Relaxed surfaces of InF2 (Fm-3m)

Miller indices refer to the conventional cell with roughly a = 5.7 Å. A slab's termination, or an adsorbate's site, needn't be the most stable one. Unless it was free, the lattice is the bulk crystal's, which may come from another functional.

A (100) slab (24 F and 12 In atoms), relaxed in r2SCAN+rVV10 with the first 14 atoms held:
36
Lattice="5.5656 0 0 0 5.5656 0 0 0 31.0369" pbc="T T F"
In 0 0 12.736
In 2.783 2.783 12.736
F 1.391 1.391 14.127
F 4.174 1.391 14.127
F 1.391 4.174 14.127
F 4.174 4.174 14.127
In 2.783 0 15.518
In 0 2.783 15.518
F 1.391 1.391 16.91
F 4.174 1.391 16.91
F 1.391 4.174 16.91
F 4.174 4.174 16.91
In 0 0 18.301
In 2.783 2.783 18.301
In 0 0 7.306
F 1.333 1.333 8.857
F 4.233 1.333 8.857
F 1.333 4.233 8.857
F 4.233 4.233 8.857
In 2.783 0 9.944
In 0 2.783 9.944
F 1.498 1.498 11.347
F 4.068 1.498 11.347
F 1.498 4.068 11.347
F 4.068 4.068 11.347
F 1.285 1.285 19.69
F 4.281 1.285 19.69
F 1.285 4.281 19.69
F 4.281 4.281 19.69
In 2.783 0 21.093
In 0 2.783 21.093
F 1.45 1.45 22.18
F 4.116 1.45 22.18
F 1.45 4.116 22.18
F 4.116 4.116 22.18
In 2.783 2.783 23.731

A (100) slab (12 F and 6 In atoms), relaxed in r2SCAN+rVV10 with the first 6 atoms held:
18
Lattice="3.9355 0 0 0 3.9355 0 0 0 29.6455" pbc="T T F"
F 1.968 0 12.736
F 0 1.968 12.736
In 1.968 1.968 14.127
F 1.968 0 15.518
F 0 1.968 15.518
In 0 0 16.91
F 1.968 0 7.647
F 0 1.968 7.647
In 1.968 1.968 8.423
F 1.968 0 10.161
F 0 1.968 10.161
In 0 0 11.351
F 1.968 0 17.879
F 0 1.968 17.879
In 1.968 1.968 20.51
F 1.968 0 21.954
F 0 1.968 21.954
In 0 0 23.367
